Relaxed point defects in Zn2NiO4 (P4122)

Each is one defect in a periodic cell, named by the atoms that it adds and removes. Nearby atoms may have rearranged, and its site needn't be the most stable one. Unless it was free, the lattice is the bulk crystal's, which may come from another functional.

One Zn vacancy (Ni16O64Zn31, charge -1, atomic moments summing to 0.9 μB), relaxed in r2SCAN:
111
Lattice="5.8821 5.8821 -8.0965 5.8821 -5.8821 -8.0965 -5.8821 5.8821 -8.0965" pbc="T T T"
Zn 4.431 5.908 -22.255
O 4.316 3.059 -20.395
Zn 5.911 4.443 -20.253
Ni 2.953 4.363 -20.242
O 4.29 5.678 -20.209
O 7.476 3.007 -20.075
O 2.843 4.296 -18.377
O 6.075 1.601 -18.24
Ni 1.532 2.94 -18.216
Ni 7.399 2.928 -18.21
O 6.102 4.282 -18.188
Ni 1.521 8.825 -18.219
O 2.839 1.588 -18.082
O 8.706 1.57 -18.065
O 2.842 7.471 -18.071
Zn 4.418 4.413 -17.211
O 1.605 2.841 -16.355
O 7.452 2.826 -16.344
O 1.589 8.722 -16.345
O 1.616 0.206 -16.173
O 4.276 0.196 -16.218
O 7.481 0.193 -16.174
O 10.161 0.216 -16.222
Zn 5.875 1.437 -16.18
Ni 2.957 1.528 -16.187
Ni 8.808 1.517 -16.199
O 1.607 6.082 -16.156
O 4.283 6.09 -16.229
Ni 2.944 7.405 -16.197
Zn 0.031 1.477 -16.147
O 4.309 2.836 -16.047
Zn 1.473 4.379 -15.156
O 3.045 1.62 -14.351
O 8.886 1.593 -14.335
O 3.055 7.462 -14.328
O -0.303 1.649 -14.186
Ni 4.347 2.933 -14.179
O -0.236 4.276 -14.237
O 5.683 4.29 -14.203
Zn -1.465 5.886 -14.166
Zn 4.421 5.877 -14.165
O -0.205 10.176 -14.2
Zn 4.318 0.027 -14.13
O 5.659 1.587 -14.132
O -0.205 7.494 -14.144
O 8.942 -1.564 -14.016
O 3.052 4.299 -14.013
Zn 1.474 7.335 -13.17
Zn 7.326 1.475 -13.147
O -1.611 3.046 -12.324
O 4.302 3.054 -12.306
O 7.491 -0.208 -12.172
Zn 0.032 4.326 -12.189
Zn 5.877 4.429 -12.153
O 1.592 5.664 -12.192
Ni 2.949 -1.572 -12.117
Zn 5.884 -1.465 -12.148
O 1.656 -0.3 -12.13
O 4.278 -0.238 -12.08
Ni 2.933 4.348 -12.141
O -1.581 5.654 -12.117
O 4.289 5.688 -12.116
O 7.475 -2.832 -11.998
O 1.623 3.046 -11.967
O 7.459 3.055 -11.992
Zn -1.438 1.487 -11.153
Zn 4.379 1.474 -11.165
Zn -1.472 7.339 -11.147
O 2.844 -1.623 -10.255
O -3.045 4.291 -10.279
O 2.836 4.311 -10.274
Zn 1.488 0.032 -10.173
O 6.08 1.606 -10.161
O 6.088 -4.27 -10.114
O 6.098 -1.6 -10.088
Zn 7.347 0.003 -10.116
O 0.21 1.616 -10.144
Ni 1.529 2.959 -10.131
O 0.2 4.278 -10.103
O 6.09 4.282 -10.091
Zn -4.413 5.888 -10.115
Zn 1.441 5.878 -10.146
O 2.844 1.608 -9.961
Zn 4.426 -1.457 -9.11
Zn -1.469 4.413 -9.118
Zn 4.413 4.418 -9.114
O 1.59 2.841 -8.234
O 1.612 0.21 -8.108
O 4.283 0.216 -8.132
Zn 0.007 1.469 -8.111
Ni 2.943 1.534 -8.101
Zn 5.885 1.461 -8.104
O 4.262 -3.041 -7.965
O -1.59 2.84 -7.947
O 4.298 2.845 -7.941
Zn 1.455 -1.454 -7.103
Zn -4.403 4.437 -7.068
Zn 1.461 4.41 -7.071
O 3.053 1.595 -6.225
Ni 4.312 -2.933 -6.103
O -0.191 1.605 -6.067
Ni -1.514 2.937 -6.072
Ni 4.367 2.954 -6.073
O -0.228 4.304 -6.103
O 3.017 -1.55 -5.924
O -2.84 4.268 -5.897
Zn 1.471 1.47 -5.067
O -1.549 3.017 -4.202
Ni 2.935 -1.517 -4.055
O 1.604 -0.191 -4.064
Zn -1.459 1.46 -3.019
